Relaxed structures: amorphous Al63B31Si6 oxide

A learned potential made each cell by melting and quenching, and DFT then relaxed it at 0 K.

A cell of the glass, with its volume free (Al25B13O61Si2), relaxed in r2SCAN+rVV10:
101
Lattice="10.487 0 0 0 10.487 0 0 0 10.487" pbc="T T T"
O 8.432 4.572 0.071
B 7.119 4.517 0.244
O 5.858 8.539 0.203
O 1.03 0.351 0.31
Al 1.933 3.327 0.344
B 0.353 9.69 0.458
Al 10.055 4.965 0.569
Al 9.67 7.616 0.739
O 8.139 8.336 0.783
O 7.369 2.186 0.987
O 2.316 6.908 1.161
B 6.922 8.345 1.222
O 1.114 4.597 1.395
O 6.442 4.55 1.438
O 0.385 8.786 1.54
O 4.624 10.43 1.493
O 2.482 2.343 1.694
O 9.635 6.258 1.993
B 3.655 9.843 2.132
Si 6.657 3.045 2.172
Al 1.942 8.292 2.334
Al 2.113 5.622 2.385
O 6.599 8.117 2.501
O 2.35 10.155 2.487
O 5.262 2.498 2.739
O 3.791 8.521 2.665
Al 1.615 1.268 2.773
Al 3.666 3.052 2.939
O 3.42 4.737 2.945
O 10.438 1.101 3.113
O 7.628 3.274 3.43
O 1.608 6.989 3.469
Al 5.295 8.535 3.475
Al 9.52 6.118 3.76
O 8.343 0.295 3.863
B 9.777 0.33 3.994
O 2.58 2.033 4.088
O 6.07 10.048 4.237
B 7.498 9.894 4.35
O 7.842 5.878 4.434
O 0.289 5.024 4.537
Al 7.55 4.142 4.867
O 5.298 7.467 4.873
O 10.034 7.371 4.985
O 7.861 8.739 5.044
O 10.358 10.059 4.956
Al 1.132 6.512 5.157
B 2.593 2.809 5.263
Al 6.993 7.159 5.272
O 3.804 3.439 5.387
B 5.435 10.31 5.547
O 4.193 9.759 5.588
O 8.925 3.727 5.839
O 2.714 6.865 5.842
Al 9.518 8.84 5.897
O 1.518 2.973 6.049
Al 4.003 8.06 5.989
Al 0.168 4.049 6.148
O 6.509 4.109 6.344
O 6.205 0.368 6.473
Al 4.789 3.802 6.745
O 0.853 5.689 7.015
O 6.816 7.178 6.975
O 8.818 10.149 7.252
Al 8.137 3.843 7.453
O 10.2 8.129 7.488
Al 2.757 6.321 7.605
Al 7.385 0.573 7.746
O 4.175 5.201 7.71
O 3.622 8.069 7.705
O 4.507 2.524 7.881
O 9.946 3.581 7.92
O 8.468 5.717 7.859
B 7.379 6.608 8.038
O 7.616 2.311 8.211
Al 10.161 6.456 8.177
Al 10.167 9.761 8.318
O 1.436 10.238 8.413
Al 2.967 9.367 8.685
O 10.428 1.409 8.891
B 10.349 2.794 8.946
O 4.06 0.163 9.063
Si 3.872 1.993 9.251
O 2.237 6.373 9.278
O 6.962 6.935 9.287
O 6.828 0.304 9.409
B 1.209 0.856 9.422
Al 4.645 4.877 9.446
O 2.225 1.862 9.475
O 6.323 4.157 9.576
Al 6.778 2.161 9.828
O 3.47 3.735 10.01
O 10.164 6.445 9.955
B 5.82 7.311 9.959
O 10.037 9.179 9.968
O 0.28 3.437 10.082
O 4.8 6.482 10.127
O 2.679 8.574 10.193
O 5.087 1.838 10.339
B 2.479 7.233 10.312
Al 5.335 10.45 10.345

A cell of the glass, with its volume free (Al26B12O63Si3), relaxed in r2SCAN+rVV10:
104
Lattice="10.6857 0 0 0 10.6857 0 0 0 10.6857" pbc="T T T"
O 1.41 5.441 0.211
O 2.181 0.529 0.254
O 10.492 7.23 0.514
O 7.945 2.131 0.8
B 1.902 1.661 0.882
O 8.121 4.831 0.88
B 5.15 10.102 0.869
O 5.88 0.497 0.99
O 2.623 2.774 0.993
O 2.605 8.468 1.002
Al 2.346 4.45 1.204
Al 10.361 0.167 1.257
Al 4.059 7.356 1.262
O 5.579 3.932 1.512
O 3.7 5.477 1.544
O 0.638 1.647 1.578
B 5.054 5.14 1.558
O 5.716 6.378 1.684
Al 7.276 3.557 1.769
O 8.481 7.588 1.762
O 5.086 9.01 1.763
Al 7.28 0.819 1.972
O 0.445 9.396 1.97
O 8.901 0.03 2.247
Al 10.206 7.86 2.328
Al 7.23 6.59 2.513
O 1.261 4.33 2.642
Al 2.157 9.14 2.613
O 2.875 10.655 3.02
O 7.27 2.262 3.143
Al 0.776 2.662 3.073
O 0.407 6.553 3.061
O 7.433 4.914 3.188
O 3.446 7.761 3.184
O 6.772 10.327 3.311
O 9.811 2.629 3.431
B 0.622 5.285 3.456
Al 5.609 9.045 3.512
O 6.695 7.64 3.857
Al 8.402 9.945 3.919
B 2.851 0.953 3.964
O 1.946 1.934 4.057
O 9.689 8.695 4.052
Si 8.514 2.264 4.218
B 2.632 7.434 4.259
O 1.694 8.508 4.432
O 0.208 4.767 4.635
Si 7.418 4.755 4.799
O 8.679 0.824 4.982
O 3.817 0.911 4.975
O 2.669 6.353 5.025
O 4.802 9.376 5.143
O 8.336 6.055 5.211
O 8.167 3.423 5.305
Al 0.161 8.545 5.404
O 5.984 4.838 5.472
Al 7.37 7.586 5.643
O 7.639 9.347 5.562
B 4.081 10.489 5.642
Al 9.978 5.579 5.806
B 5.296 5.732 6.25
O 5.66 7.085 6.175
Al 7.834 0.191 6.447
O 10.592 7.118 6.406
Al 2.751 6.068 6.754
Al 4.686 8.489 6.799
O 0.503 9.66 6.781
O 6.489 1.163 6.915
O 3.595 10.14 6.902
O 4.298 5.345 7.017
O 8.051 7.432 7.322
O 3.033 7.782 7.253
O 9.623 4.978 7.382
Al 2.109 9.311 7.432
O 3.521 2.446 7.491
O 1.779 4.768 7.452
O 8.694 10.252 7.837
B 6.723 1.966 8.001
O 5.884 8.922 8.034
Al 9.532 6.74 8.094
Si 2.426 3.44 8.22
Al 7.747 8.816 8.375
O 7.973 2.023 8.54
B 4.432 2.962 8.457
O 5.742 2.74 8.6
Al 0.078 4.4 8.59
Al 10.323 9.939 8.68
O 1.016 2.909 8.796
O 0.295 6.182 9.082
O 9.528 8.371 9.122
O 1.515 9.541 9.064
O 3.654 3.801 9.283
O 8.54 6.068 9.655
Al 5.491 8.441 9.7
O 9.482 3.833 9.851
Al 8.868 2.046 9.998
O 7.235 8.496 10.097
O 9.913 0.454 10.158
O 4.452 7.232 10.221
O 4.487 9.866 10.305
B 8.672 4.877 10.351
B 0.557 6.348 10.446
Al 2.666 9.674 10.424
Al 8.733 7.584 10.634

A cell of the glass, with its volume free (Al25B13O61Si2), relaxed in r2SCAN+rVV10:
101
Lattice="10.6395 0 0 0 10.6395 0 0 0 10.6395" pbc="T T T"
O 2.43 10.167 0.052
O 9.005 5.614 0.161
O 7.512 1.399 0.331
O 6.869 4.731 0.53
O 9.815 10.273 0.529
O 9.657 2.37 0.626
B 1.792 6.86 0.627
Al 0.444 3.383 0.769
O 5.138 3.258 0.947
O 2.392 3.214 1.012
O 0.498 6.819 1.008
B 8.438 2.237 1.141
B 5.637 4.615 1.101
B 9.97 9.282 1.414
Al 6.247 1.974 1.492
O 6.241 7.996 1.466
O 2.647 7.206 1.689
Al 1.842 10.431 1.653
O 4.971 5.499 1.83
Al 9.727 5.984 1.847
Al 4.568 7.207 1.755
O 9.074 8.33 1.814
O 5.141 0.783 2.032
O 1.427 1.429 2.042
O 0.607 9.216 2.067
B 2.345 2.413 2.184
O 7.728 2.634 2.23
O 10.601 4.354 2.188
Al 7.602 7.787 2.539
O 3.23 10.083 2.744
Al 1.179 7.61 2.759
B 4.445 0.108 2.931
O 8.13 6.081 2.852
O 3.038 2.633 3.345
O 10.635 6.517 3.411
O 4.477 7.759 3.5
Al 0.272 4.847 3.874
O 1.909 8.181 4.231
O 7.159 8.337 4.183
O 4.838 10.478 4.235
O 1.864 4.677 4.45
Al 3.501 9.028 4.43
Si 3.092 3.7 4.59
O 4.531 4.374 4.596
Al 8.065 5.475 4.575
Al 5.669 7.528 4.744
O 0.896 0.159 4.903
O 7.003 3.939 4.857
O 9.56 4.455 4.927
B 10.216 0.126 5.123
O 9.783 9.378 5.082
B 5.726 4.598 5.279
O 6.192 5.968 5.267
Al 1.019 9.062 5.477
O 9.429 1.102 5.561
O 8.76 6.802 5.578
Al 8.28 8.587 5.611
Al 5.737 0.179 5.696
O 6.71 1.661 5.69
O 4.93 8.6 5.91
B 6.948 3.037 6.009
O 2.705 9.536 6.046
O 2.954 2.96 6.136
O 7.214 10.032 6.331
O 5.699 3.692 6.623
Al 9.651 3.85 6.593
Al 8.158 1.094 6.712
O 0.606 3.252 6.689
O 4.553 0.876 6.823
B 1.659 2.485 6.789
O 8.134 2.965 6.883
O 0.521 7.997 6.905
Al 2.981 0.162 7.191
Al 9.527 6.905 7.194
Al 4.414 2.627 7.313
O 8.508 8.307 7.418
O 1.782 1.338 7.464
Al 4.382 8.431 7.595
O 9.564 5.201 7.753
O 3.768 6.875 7.973
Al 7.432 9.423 8.186
B 0.575 8.129 8.298
O 8.321 0.427 8.371
O 5.841 8.712 8.478
O 3.356 9.694 8.539
O 10.417 7.181 8.885
O 3.965 2.479 8.952
O 1.11 9.152 8.994
Al 10.219 5.497 9.436
Si 3.71 6.454 9.514
B 2.299 9.654 9.479
O 7.128 6.62 9.741
O 0.62 4.266 9.949
O 4.087 4.966 9.857
O 2.162 6.7 9.99
O 7.539 9.345 10.017
Al 8.476 0.156 10.161
Al 6.28 8.09 10.22
Al 3.734 3.38 10.395
B 7.609 5.688 10.547
O 4.541 7.49 10.499

A cell of the glass, with its volume free (Al26B12O63Si3), relaxed in r2SCAN+rVV10:
104
Lattice="10.348 0 0 0 10.348 0 0 0 10.348" pbc="T T T"
O 7.364 4.264 0.103
O 9.203 5.865 0.348
O 8.417 10.34 0.403
O 0.956 0.504 0.513
O 7.143 1.917 0.464
B 9.133 9.211 0.516
O 1.426 7.233 0.667
O 3.914 7.278 0.728
O 2.047 2.847 0.846
B 8.08 1.114 1.099
Al 9.072 4.186 1.075
Al 3.609 3.781 1.155
Al 10.171 6.909 1.325
O 4.685 2.347 1.401
Al 6.339 3.399 1.364
O 5.163 4.776 1.361
Al 5.466 6.551 1.357
B 1.601 0.362 1.67
Al 2.663 8.063 1.716
O 9.487 8.55 1.657
O 6.686 7.64 2.035
O 2.534 9.757 1.968
O 0.186 4.37 2.11
O 5.799 9.864 2.145
O 8.602 1.392 2.336
O 7.919 3.711 2.397
Al 5.126 1.062 2.533
Al 1.39 3.088 2.531
B 6.652 8.886 2.516
O 2.863 4.231 2.749
O 1.28 1.239 2.763
O 6.461 2.104 3.122
B 7.895 2.432 3.072
O 9.83 6.579 3.057
O 4.648 6.595 3.2
O 2.191 7.278 3.202
Al 9.206 8.136 3.6
O 7.627 9.127 3.582
Al 3.056 5.723 3.698
Al 0.061 5.056 3.806
O 0.283 9.102 4.018
O 0.527 3.118 4.171
Al 0.716 0.461 4.285
O 4.75 0.972 4.316
B 4.632 7.413 4.358
O 3.892 8.63 4.382
O 8.156 2.409 4.529
Al 1.95 8.507 4.502
O 1.595 5.413 4.695
Al 6.374 1.691 4.909
O 9.217 4.649 5.06
O 2.179 10.261 5.066
Si 9.612 2.912 5.194
O 8.533 7.505 5.307
O 5.842 7.638 5.305
Al 7.266 8.788 5.301
Al 3.896 10.17 5.296
O 9.962 1.102 5.436
O 4.029 6.4 5.415
O 6.827 0.119 5.888
O 5.9 2.945 5.986
O 1.772 7.684 6.115
Al 8.614 5.92 6.317
B 5.049 6.874 6.259
Al 1.75 5.876 6.373
O 7.024 5.037 6.503
O 9.885 2.893 6.816
B 6.431 3.883 6.811
O 4.259 9.79 6.931
O 0.112 5.68 7.038
Al 9.642 1.001 7.218
O 2.817 4.75 7.153
O 9.085 9.58 7.188
B 1.822 8.095 7.448
O 5.152 6.903 7.554
Al 6.852 0.378 7.689
O 1.315 9.281 7.79
Al 10.234 4.195 7.922
O 8.324 6.935 7.97
O 8.145 1.501 8.115
O 6.227 3.44 8.222
B 1.642 0.13 8.341
O 2.244 7.129 8.298
Si 8.577 8.52 8.276
B 3.977 9.97 8.274
O 0.615 1.051 8.446
O 5.463 1.169 8.37
B 5.184 2.477 8.387
O 6.986 9.069 8.401
O 8.626 4.429 8.469
O 2.901 0.462 8.642
Si 2.821 4.049 8.564
O 3.933 2.908 8.693
O 1.278 3.526 8.806
Al 5.666 7.91 8.883
O 4.426 9.077 9.194
Al 7.908 2.913 9.291
Al 7.845 5.758 9.475
O 9.38 8.528 9.684
O 3.109 4.967 9.914
Al 2.695 6.681 9.909
Al 0.843 2.109 10.041
O 6.377 6.73 9.979
O 9.563 2.831 10.296

A cell of the glass, with its volume free (Al25B13O61Si2), relaxed in r2SCAN+rVV10:
101
Lattice="10.3991 0 0 0 10.3991 0 0 0 10.3991" pbc="T T T"
O 8.373 3.322 0.043
Al 8.366 7.486 0.226
O 2.661 2.507 0.259
B 5.198 4.09 0.536
O 10.11 7.389 0.512
O 7.223 8.897 0.703
O 5.971 5.236 0.798
O 1.627 6.167 0.795
Al 3.082 7.236 0.759
O 5.22 7.528 0.836
Al 8.212 0.007 0.911
Al 7.91 5.058 1.009
O 9.931 5.021 1.13
B 7.902 2.687 1.189
O 7.453 1.467 1.411
B 3.137 2.905 1.399
B 0.316 6.237 1.391
B 6.001 8.557 1.394
O 4.326 3.692 1.55
O 7.939 6.683 1.828
O 2.899 8.243 2.146
O 9.358 9.791 2.083
O 7.76 3.691 2.182
B 0.043 0.09 2.467
O 0.17 1.425 2.477
O 5.628 9.236 2.469
B 2.477 9.427 2.548
O 2.689 2.745 2.704
O 0.221 6.551 2.871
O 3.276 0.037 3.025
O 1.127 9.654 2.997
Al 8.892 6.812 3.27
Al 1.083 2.468 3.591
Al 3.956 3.735 3.555
O 3.081 5.263 3.605
O 5.67 3.657 3.894
Al 7.404 3.93 3.859
O 0.559 4.044 3.935
Al 4.679 9.725 3.91
O 8.16 5.447 4.227
Al 1.075 5.639 4.255
B 3.55 6.318 4.365
O 4.835 6.69 4.457
O 5.709 0.808 4.628
Al 1.931 10.28 4.647
O 8.87 7.76 4.728
O 8.04 0.077 4.892
O 1.558 1.499 4.927
B 6.739 10.26 4.894
O 6.081 9.032 5.022
O 2.422 6.816 5.057
O 7.586 2.888 5.225
O 3.345 9.281 5.16
Al 5.727 2.482 5.315
O 3.909 2.986 5.361
Al 9.225 9.315 5.397
O 0.609 9.47 5.625
Al 8.632 6.088 5.814
Al 5.763 7.469 5.753
O 0.033 5.975 5.879
Al 2.928 7.981 6.412
O 7.209 6.929 6.569
O 1.725 3.99 6.678
Si 3.236 3.521 6.772
Al 7.789 3.153 6.946
O 4.507 7.426 6.943
O 6.066 2.577 7.112
O 8.179 4.865 7.229
Al 1.031 5.455 7.249
O 9.064 9.487 7.179
O 4.215 4.656 7.368
Al 0.678 9.639 7.396
O 2.377 9.192 7.639
O 8.825 2.107 7.783
O 2.284 6.616 7.766
O 3.327 2.329 7.958
Al 4.1 6.195 8.203
B 9.137 8.553 8.171
O 0.733 0.77 8.259
Al 7.417 6.237 8.264
O 0.07 8.222 8.395
Al 5.08 2.355 8.552
O 0.279 5.438 8.848
O 8.136 7.956 8.829
Si 9.759 1.494 8.893
O 5.822 6.393 8.982
B 2.892 9.139 9.01
O 4.353 8.994 9.077
Al 2.053 1.763 9.196
O 5.364 0.806 9.263
B 4.39 10.326 9.337
O 2.97 0.2 9.534
O 0.351 2.699 9.52
Al 0.912 7.048 9.564
O 5.375 3.472 9.796
O 8.174 5.804 9.832
O 9.11 0.402 9.862
Al 9.926 4.246 9.947
O 2.238 8.245 9.896
O 3.917 6.049 10.075
B 5.331 6.344 10.343

A cell of the glass, with its volume free (Al26B12O61Si2), relaxed in r2SCAN+rVV10:
101
Lattice="10.4097 0 0 0 10.4097 0 0 0 10.4097" pbc="T T T"
B 0.015 9.572 0.189
O 9.08 9.344 0.386
O 6.18 6.119 0.747
O 5.186 8.729 0.812
B 9.387 2.929 0.913
O 9.238 6.372 0.942
Si 4.904 7.086 0.883
O 10.029 1.718 1.064
B 5.311 3.072 1.145
Al 5.574 0.306 1.192
O 0.926 9.954 1.164
O 2.346 4.797 1.329
Al 2.747 9.724 1.332
O 6.217 2.078 1.425
Al 7.658 6.281 1.622
O 3.923 0.606 1.909
Al 8.236 9.255 1.923
O 8.561 3.439 1.963
O 7.165 0.166 2.154
O 4.916 3.817 2.292
Al 0.089 0.63 2.427
Al 3.572 5.009 2.431
O 4.188 6.725 2.371
O 7.372 7.885 2.393
Al 7.702 1.887 2.606
O 2.901 9.043 2.948
O 9.636 9.432 2.994
O 7.689 5.705 3.281
O 9.335 1.561 3.457
O 1.427 0.902 3.609
Al 3.446 0.375 3.684
Al 8.29 4.185 3.802
Al 4.109 7.974 3.751
O 7.018 2.929 3.919
O 1.787 3.388 3.9
Al 5.334 3.385 4.133
Al 7.273 7.345 4.109
Al 0.294 2.487 4.234
O 3.68 4.716 4.232
B 9.949 8.79 4.167
O 4.968 9.583 4.185
O 5.572 6.908 4.465
O 4.433 1.94 4.568
O 9.838 4.005 4.607
O 9.155 7.708 4.616
B 2.573 3.918 4.803
O 0.564 9.101 4.957
O 7.055 8.861 5.088
B 5.991 9.62 5.121
O 3.211 7.26 5.154
Al 4.481 5.907 5.414
Al 1.254 0.183 5.489
O 2.997 0.176 5.459
O 5.603 4.475 5.709
O 7.895 5 5.721
O 0.19 1.599 5.813
B 9.567 7.605 6.017
O 2.552 3.878 6.138
O 5.819 0.136 6.241
O 8.309 0.889 6.223
Al 4.271 1.146 6.183
Al 9.58 4.644 6.271
O 10.154 6.414 6.323
B 6.719 5.03 6.374
B 9.358 1.69 6.659
Al 3.216 7.724 6.847
O 9.338 8.546 6.907
O 9.077 3.047 7.004
O 4.459 6.494 7.135
Si 7.166 0.542 7.309
O 1.468 0.14 7.442
O 6.627 5.775 7.534
O 3.974 2.077 7.684
O 1.709 7.62 7.738
Al 2.692 3.374 7.795
O 0.125 4.699 7.836
O 3.722 9.14 7.758
B 5.633 6.686 7.906
B 0.787 1.176 8.007
O 6.591 1.869 8.012
O 9.828 1.211 8.133
Al 0.429 6.415 8.068
O 1.329 2.371 8.424
O 7.567 9.813 8.36
Al 10.008 3.173 8.579
Al 8.993 8.829 8.601
Al 2.01 9.222 8.554
O 2.776 4.722 8.77
O 5.757 7.707 8.751
Al 5.201 1.959 9.043
O 9.323 7.083 9.03
O 0.333 9.315 9.301
Al 4.676 9.062 9.354
O 5.242 0.356 9.816
O 0.816 6.284 9.923
O 2.942 9.405 10.047
O 9.392 3.56 10.13
Al 2.453 5.556 10.212
B 9.889 6.544 10.216
O 4.842 3.16 10.295
O 3.7 6.817 10.266
